Relaxed structures: P-3m1 PtS2(0001) on Pm-3m CsPbBr3(100)

10 cells of PtS2(0001) on 3 of CsPbBr3(100), with [1-100] along [010]; the film is strained by −0.8% and −4.5% in the plane and +4.1% along its normal. The learned potential PET-MAD placed the film on the substrate, for up to three pairs of terminations. DFT then relaxed up to 6 Å on each side of the interface, with the rest of the substrate held and the rest of the film rigid, and the same atoms of each slab alone.

The interface (36 Br, 12 Cs, 12 Pb, 50 Pt and 100 S atoms), relaxed in r2SCAN+rVV10:
210
Lattice="5.8804 0 0 0 17.6413 0 0 0 60.48" pbc="T T F"
Br 2.912 2.928 6.61
Br 2.912 8.808 6.61
Br 2.912 14.689 6.61
Cs 5.874 5.877 7.261
Cs 5.874 11.757 7.261
Cs 5.874 17.638 7.261
Pb 2.93 2.939 9.506
Pb 2.93 8.819 9.506
Pb 2.93 14.7 9.506
Br 5.871 2.929 9.704
Br 2.921 5.877 9.7
Br 5.871 8.809 9.704
Br 2.921 11.758 9.7
Br 5.871 14.69 9.704
Br 2.921 17.638 9.7
Cs 0 0 12.58
Br 2.94 2.94 12.58
Cs 0 5.88 12.58
Br 2.94 8.821 12.58
Cs 0 11.761 12.58
Br 2.94 14.701 12.58
Br 2.94 0 15.52
Br 0 2.94 15.52
Pb 2.94 2.94 15.52
Br 2.94 5.88 15.52
Br 0 8.821 15.52
Pb 2.94 8.821 15.52
Br 2.94 11.761 15.52
Br 0 14.701 15.52
Pb 2.94 14.701 15.52
Cs 0 0 18.46
Br 2.94 2.94 18.46
Cs 0 5.88 18.46
Br 2.94 8.821 18.46
Cs 0 11.761 18.46
Br 2.94 14.701 18.46
Br 2.94 0 21.401
Br 0 2.94 21.401
Pb 2.94 2.94 21.401
Br 2.94 5.88 21.401
Br 0 8.821 21.401
Pb 2.94 8.821 21.401
Br 2.94 11.761 21.401
Br 0 14.701 21.401
Pb 2.94 14.701 21.401
Cs 5.856 0.005 24.331
Cs 5.848 11.769 24.329
Br 2.953 2.994 24.359
Cs 0.065 5.887 24.366
Br 2.95 8.77 24.358
Br 2.901 14.707 24.35
Br 2.891 0.004 26.76
Br 0.024 2.944 26.798
Br 0.019 8.832 26.799
Br 2.882 11.765 26.754
Br 5.828 14.706 26.809
Br 3.054 5.885 26.88
Pb 2.982 2.934 27.199
Pb 2.976 8.838 27.198
Pb 2.882 14.705 27.189
S 4.357 0.626 30.124
S 1.418 2.375 30.138
S 4.345 4.137 30.13
S 1.398 5.91 30.128
S 4.344 7.681 30.13
S 1.419 9.445 30.136
S 4.358 11.195 30.123
S 1.418 12.971 30.133
S 4.335 14.731 30.15
S 1.417 16.49 30.134
Pt 2.372 0.616 31.419
Pt 5.303 2.381 31.419
Pt 2.361 4.147 31.42
Pt 5.299 5.91 31.414
Pt 2.36 7.673 31.42
Pt 5.303 9.439 31.417
Pt 2.373 11.203 31.417
Pt 5.306 12.963 31.414
Pt 2.361 14.73 31.441
Pt 5.306 16.498 31.415
S 0.381 0.614 32.689
S 3.32 2.383 32.693
S 0.371 4.153 32.692
S 3.308 5.91 32.693
S 0.371 7.667 32.691
S 3.321 9.437 32.692
S 0.381 11.205 32.688
S 3.324 12.961 32.7
S 0.364 14.73 32.698
S 3.323 16.5 32.7
S 4.207 0.617 35.528
S 1.267 2.382 35.528
S 4.207 4.146 35.528
S 1.267 5.91 35.528
S 4.207 7.674 35.528
S 1.267 9.438 35.528
S 4.207 11.202 35.528
S 1.267 12.966 35.528
S 4.207 14.73 35.528
S 1.267 16.495 35.528
Pt 2.222 0.619 36.811
Pt 5.163 2.383 36.811
Pt 2.222 4.147 36.811
Pt 5.163 5.911 36.811
Pt 2.222 7.675 36.811
Pt 5.163 9.439 36.811
Pt 2.222 11.203 36.811
Pt 5.163 12.967 36.811
Pt 2.222 14.732 36.811
Pt 5.163 16.496 36.811
S 0.238 0.619 38.094
S 3.179 2.383 38.094
S 0.238 4.147 38.094
S 3.179 5.911 38.094
S 0.238 7.676 38.094
S 3.179 9.44 38.094
S 0.238 11.204 38.094
S 3.179 12.968 38.094
S 0.238 14.732 38.094
S 3.179 16.496 38.094
S 4.207 0.617 40.829
S 1.267 2.382 40.829
S 4.207 4.146 40.829
S 1.267 5.91 40.829
S 4.207 7.674 40.829
S 1.267 9.438 40.829
S 4.207 11.202 40.829
S 1.267 12.966 40.829
S 4.207 14.73 40.829
S 1.267 16.495 40.829
Pt 2.222 0.619 42.111
Pt 5.163 2.383 42.111
Pt 2.222 4.147 42.111
Pt 5.163 5.911 42.111
Pt 2.222 7.675 42.111
Pt 5.163 9.439 42.111
Pt 2.222 11.203 42.111
Pt 5.163 12.967 42.111
Pt 2.222 14.732 42.111
Pt 5.163 16.496 42.111
S 0.238 0.619 43.394
S 3.179 2.383 43.394
S 0.238 4.147 43.394
S 3.179 5.911 43.394
S 0.238 7.676 43.394
S 3.179 9.44 43.394
S 0.238 11.204 43.394
S 3.179 12.968 43.394
S 0.238 14.732 43.394
S 3.179 16.496 43.394
S 4.207 0.617 46.129
S 1.267 2.382 46.129
S 4.207 4.146 46.129
S 1.267 5.91 46.129
S 4.207 7.674 46.129
S 1.267 9.438 46.129
S 4.207 11.202 46.129
S 1.267 12.966 46.129
S 4.207 14.73 46.129
S 1.267 16.495 46.129
Pt 2.222 0.619 47.412
Pt 5.163 2.383 47.412
Pt 2.222 4.147 47.412
Pt 5.163 5.911 47.412
Pt 2.222 7.675 47.412
Pt 5.163 9.439 47.412
Pt 2.222 11.203 47.412
Pt 5.163 12.967 47.412
Pt 2.222 14.732 47.412
Pt 5.163 16.496 47.412
S 0.238 0.619 48.694
S 3.179 2.383 48.694
S 0.238 4.147 48.694
S 3.179 5.911 48.694
S 0.238 7.676 48.694
S 3.179 9.44 48.694
S 0.238 11.204 48.694
S 3.179 12.968 48.694
S 0.238 14.732 48.694
S 3.179 16.496 48.694
S 4.115 0.612 51.403
S 1.175 2.376 51.403
S 4.115 4.14 51.403
S 1.175 5.904 51.403
S 4.115 7.668 51.403
S 1.175 9.432 51.403
S 4.115 11.196 51.403
S 1.175 12.96 51.403
S 4.115 14.725 51.403
S 1.175 16.489 51.403
Pt 2.125 0.612 52.673
Pt 5.066 2.376 52.673
Pt 2.125 4.141 52.673
Pt 5.066 5.905 52.673
Pt 2.125 7.669 52.673
Pt 5.066 9.433 52.673
Pt 2.125 11.197 52.673
Pt 5.066 12.961 52.673
Pt 2.125 14.725 52.673
Pt 5.066 16.489 52.673
S 0.135 0.613 53.967
S 3.075 2.377 53.967
S 0.135 4.141 53.967
S 3.075 5.905 53.967
S 0.135 7.669 53.967
S 3.075 9.434 53.967
S 0.135 11.198 53.967
S 3.075 12.962 53.967
S 0.135 14.726 53.967
S 3.075 16.49 53.967

The strained slab of P-3m1 PtS2(0001) alone (50 Pt and 100 S atoms), relaxed in r2SCAN+rVV10:
150
Lattice="5.8804 0 0 0 17.6413 0 0 0 38.4" pbc="T T F"
S 4.346 0.618 7.345
S 1.405 2.383 7.345
S 4.345 4.147 7.346
S 1.406 5.91 7.345
S 4.346 7.675 7.344
S 1.405 9.439 7.346
S 4.346 11.203 7.345
S 1.405 12.967 7.345
S 4.345 14.731 7.345
S 1.405 16.496 7.346
Pt 2.357 0.618 8.637
Pt 5.297 2.382 8.638
Pt 2.356 4.145 8.637
Pt 5.297 5.91 8.637
Pt 2.357 7.674 8.637
Pt 5.297 9.438 8.638
Pt 2.357 11.203 8.637
Pt 5.298 12.966 8.638
Pt 2.357 14.73 8.638
Pt 5.297 16.494 8.638
S 0.368 0.619 9.908
S 3.309 2.383 9.908
S 0.368 4.147 9.908
S 3.308 5.91 9.907
S 0.369 7.675 9.908
S 3.308 9.439 9.909
S 0.368 11.203 9.908
S 3.309 12.967 9.908
S 0.368 14.731 9.908
S 3.308 16.496 9.908
S 4.237 0.621 12.617
S 1.297 2.385 12.617
S 4.237 4.149 12.617
S 1.297 5.913 12.617
S 4.237 7.677 12.617
S 1.297 9.441 12.617
S 4.237 11.205 12.617
S 1.297 12.969 12.617
S 4.237 14.734 12.617
S 1.297 16.498 12.617
Pt 2.252 0.622 13.9
Pt 5.193 2.386 13.9
Pt 2.252 4.15 13.9
Pt 5.193 5.914 13.9
Pt 2.252 7.678 13.9
Pt 5.193 9.442 13.9
Pt 2.252 11.206 13.9
Pt 5.193 12.971 13.9
Pt 2.252 14.735 13.9
Pt 5.193 16.499 13.9
S 0.269 0.622 15.183
S 3.209 2.386 15.183
S 0.269 4.15 15.183
S 3.209 5.915 15.183
S 0.269 7.679 15.183
S 3.209 9.443 15.183
S 0.269 11.207 15.183
S 3.209 12.971 15.183
S 0.269 14.735 15.183
S 3.209 16.499 15.183
S 4.237 0.621 17.918
S 1.297 2.385 17.918
S 4.237 4.149 17.918
S 1.297 5.913 17.918
S 4.237 7.677 17.918
S 1.297 9.441 17.918
S 4.237 11.205 17.918
S 1.297 12.969 17.918
S 4.237 14.734 17.918
S 1.297 16.498 17.918
Pt 2.252 0.622 19.201
Pt 5.193 2.386 19.201
Pt 2.252 4.15 19.201
Pt 5.193 5.914 19.201
Pt 2.252 7.678 19.201
Pt 5.193 9.442 19.201
Pt 2.252 11.206 19.201
Pt 5.193 12.971 19.201
Pt 2.252 14.735 19.201
Pt 5.193 16.499 19.201
S 0.269 0.622 20.483
S 3.209 2.386 20.483
S 0.269 4.15 20.483
S 3.209 5.915 20.483
S 0.269 7.679 20.483
S 3.209 9.443 20.483
S 0.269 11.207 20.483
S 3.209 12.971 20.483
S 0.269 14.735 20.483
S 3.209 16.499 20.483
S 4.237 0.621 23.218
S 1.297 2.385 23.218
S 4.237 4.149 23.218
S 1.297 5.913 23.218
S 4.237 7.677 23.218
S 1.297 9.441 23.218
S 4.237 11.205 23.218
S 1.297 12.969 23.218
S 4.237 14.734 23.218
S 1.297 16.498 23.218
Pt 2.252 0.622 24.501
Pt 5.193 2.386 24.501
Pt 2.252 4.15 24.501
Pt 5.193 5.914 24.501
Pt 2.252 7.678 24.501
Pt 5.193 9.442 24.501
Pt 2.252 11.206 24.501
Pt 5.193 12.971 24.501
Pt 2.252 14.735 24.501
Pt 5.193 16.499 24.501
S 0.269 0.622 25.784
S 3.209 2.386 25.784
S 0.269 4.15 25.784
S 3.209 5.915 25.784
S 0.269 7.679 25.784
S 3.209 9.443 25.784
S 0.269 11.207 25.784
S 3.209 12.971 25.784
S 0.269 14.735 25.784
S 3.209 16.499 25.784
S 4.145 0.615 28.492
S 1.205 2.379 28.492
S 4.145 4.143 28.492
S 1.205 5.907 28.492
S 4.145 7.671 28.492
S 1.205 9.435 28.492
S 4.145 11.199 28.492
S 1.205 12.963 28.492
S 4.145 14.728 28.492
S 1.205 16.492 28.492
Pt 2.155 0.615 29.762
Pt 5.096 2.379 29.762
Pt 2.155 4.144 29.762
Pt 5.096 5.908 29.762
Pt 2.155 7.672 29.762
Pt 5.096 9.436 29.762
Pt 2.155 11.2 29.762
Pt 5.096 12.964 29.762
Pt 2.155 14.728 29.762
Pt 5.096 16.492 29.762
S 0.165 0.616 31.056
S 3.106 2.38 31.056
S 0.165 4.144 31.056
S 3.106 5.908 31.056
S 0.165 7.672 31.056
S 3.106 9.437 31.056
S 0.165 11.201 31.056
S 3.106 12.965 31.056
S 0.165 14.729 31.056
S 3.106 16.493 31.056

The interface (36 Br, 12 Cs, 12 Pb, 50 Pt and 100 S atoms), relaxed in r2SCAN+rVV10:
210
Lattice="5.8804 0 0 0 17.6413 0 0 0 60.48" pbc="T T F"
Pb 2.93 2.936 6.589
Pb 2.93 8.816 6.589
Pb 2.93 14.697 6.589
Br 5.873 2.933 6.955
Br 2.932 5.874 6.955
Br 5.873 8.814 6.955
Br 2.932 11.754 6.955
Br 5.873 14.694 6.955
Br 2.932 17.635 6.955
Br 2.932 2.935 9.418
Cs 5.879 5.877 9.437
Br 2.932 8.816 9.418
Cs 5.879 11.757 9.437
Br 2.932 14.696 9.418
Cs 5.879 17.638 9.437
Br 2.94 0 12.414
Br 0 2.94 12.414
Pb 2.94 2.94 12.414
Br 2.94 5.88 12.414
Br 0 8.821 12.414
Pb 2.94 8.821 12.414
Br 2.94 11.761 12.414
Br 0 14.701 12.414
Pb 2.94 14.701 12.414
Cs 0 0 15.355
Br 2.94 2.94 15.355
Cs 0 5.88 15.355
Br 2.94 8.821 15.355
Cs 0 11.761 15.355
Br 2.94 14.701 15.355
Br 2.94 0 18.295
Br 0 2.94 18.295
Pb 2.94 2.94 18.295
Br 2.94 5.88 18.295
Br 0 8.821 18.295
Pb 2.94 8.821 18.295
Br 2.94 11.761 18.295
Br 0 14.701 18.295
Pb 2.94 14.701 18.295
Cs 0 0 21.235
Br 2.94 2.94 21.235
Cs 0 5.88 21.235
Br 2.94 8.821 21.235
Cs 0 11.761 21.235
Br 2.94 14.701 21.235
Br 2.901 11.764 23.966
Br 2.882 17.639 24.002
Br 5.804 14.688 24.109
Br 5.859 2.96 24.155
Br 5.876 8.759 24.18
Pb 2.857 14.703 24.238
Pb 2.927 2.916 24.282
Pb 2.948 8.854 24.292
Br 2.739 5.88 24.504
Cs 0.108 11.772 26.583
Cs 5.855 17.582 26.584
Cs 5.596 5.798 26.715
Br 2.654 14.768 27.131
Br 3.139 2.606 27.17
Br 3.147 9.289 27.164
S 4.313 0.697 30.14
S 1.343 2.468 30.133
S 4.318 4.248 30.137
S 1.357 5.998 30.128
S 4.319 7.748 30.133
S 1.345 9.534 30.128
S 4.312 11.303 30.135
S 1.355 13.05 30.134
S 4.33 14.822 30.148
S 1.355 16.591 30.136
Pt 2.314 0.709 31.418
Pt 5.256 2.471 31.429
Pt 2.315 4.234 31.409
Pt 5.26 6 31.442
Pt 2.316 7.766 31.404
Pt 5.257 9.528 31.424
Pt 2.314 11.291 31.416
Pt 5.262 13.055 31.442
Pt 2.322 14.82 31.407
Pt 5.262 16.585 31.445
S 0.337 0.72 32.704
S 3.256 2.477 32.695
S 0.341 4.224 32.702
S 3.264 6.002 32.688
S 0.341 7.776 32.697
S 3.257 9.521 32.69
S 0.336 11.28 32.7
S 3.262 13.06 32.693
S 0.347 14.819 32.708
S 3.262 16.581 32.695
S 4.161 0.708 35.531
S 1.221 2.472 35.531
S 4.161 4.236 35.531
S 1.221 6 35.531
S 4.161 7.764 35.531
S 1.221 9.528 35.531
S 4.161 11.292 35.531
S 1.221 13.057 35.531
S 4.161 14.821 35.531
S 1.221 16.585 35.531
Pt 2.177 0.709 36.814
Pt 5.117 2.473 36.814
Pt 2.177 4.237 36.814
Pt 5.117 6.001 36.814
Pt 2.177 7.765 36.814
Pt 5.117 9.529 36.814
Pt 2.177 11.293 36.814
Pt 5.117 13.058 36.814
Pt 2.177 14.822 36.814
Pt 5.117 16.586 36.814
S 0.193 0.709 38.097
S 3.133 2.473 38.097
S 0.193 4.237 38.097
S 3.133 6.002 38.097
S 0.193 7.766 38.097
S 3.133 9.53 38.097
S 0.193 11.294 38.097
S 3.133 13.058 38.097
S 0.193 14.822 38.097
S 3.133 16.586 38.097
S 4.161 0.708 40.831
S 1.221 2.472 40.831
S 4.161 4.236 40.831
S 1.221 6 40.831
S 4.161 7.764 40.831
S 1.221 9.528 40.831
S 4.161 11.292 40.831
S 1.221 13.057 40.831
S 4.161 14.821 40.831
S 1.221 16.585 40.831
Pt 2.177 0.709 42.114
Pt 5.117 2.473 42.114
Pt 2.177 4.237 42.114
Pt 5.117 6.001 42.114
Pt 2.177 7.765 42.114
Pt 5.117 9.529 42.114
Pt 2.177 11.293 42.114
Pt 5.117 13.058 42.114
Pt 2.177 14.822 42.114
Pt 5.117 16.586 42.114
S 0.193 0.709 43.397
S 3.133 2.473 43.397
S 0.193 4.237 43.397
S 3.133 6.002 43.397
S 0.193 7.766 43.397
S 3.133 9.53 43.397
S 0.193 11.294 43.397
S 3.133 13.058 43.397
S 0.193 14.822 43.397
S 3.133 16.586 43.397
S 4.161 0.708 46.132
S 1.221 2.472 46.132
S 4.161 4.236 46.132
S 1.221 6 46.132
S 4.161 7.764 46.132
S 1.221 9.528 46.132
S 4.161 11.292 46.132
S 1.221 13.057 46.132
S 4.161 14.821 46.132
S 1.221 16.585 46.132
Pt 2.177 0.709 47.415
Pt 5.117 2.473 47.415
Pt 2.177 4.237 47.415
Pt 5.117 6.001 47.415
Pt 2.177 7.765 47.415
Pt 5.117 9.529 47.415
Pt 2.177 11.293 47.415
Pt 5.117 13.058 47.415
Pt 2.177 14.822 47.415
Pt 5.117 16.586 47.415
S 0.193 0.709 48.697
S 3.133 2.473 48.697
S 0.193 4.237 48.697
S 3.133 6.002 48.697
S 0.193 7.766 48.697
S 3.133 9.53 48.697
S 0.193 11.294 48.697
S 3.133 13.058 48.697
S 0.193 14.822 48.697
S 3.133 16.586 48.697
S 4.069 0.702 51.406
S 1.129 2.466 51.406
S 4.069 4.23 51.406
S 1.129 5.994 51.406
S 4.069 7.758 51.406
S 1.129 9.522 51.406
S 4.069 11.287 51.406
S 1.129 13.051 51.406
S 4.069 14.815 51.406
S 1.129 16.579 51.406
Pt 2.08 0.702 52.676
Pt 5.02 2.467 52.676
Pt 2.08 4.231 52.676
Pt 5.02 5.995 52.676
Pt 2.08 7.759 52.676
Pt 5.02 9.523 52.676
Pt 2.08 11.287 52.676
Pt 5.02 13.051 52.676
Pt 2.08 14.816 52.676
Pt 5.02 16.58 52.676
S 0.09 0.703 53.969
S 3.03 2.467 53.969
S 0.09 4.231 53.969
S 3.03 5.995 53.969
S 0.09 7.76 53.969
S 3.03 9.524 53.969
S 0.09 11.288 53.969
S 3.03 13.052 53.969
S 0.09 14.816 53.969
S 3.03 16.58 53.969
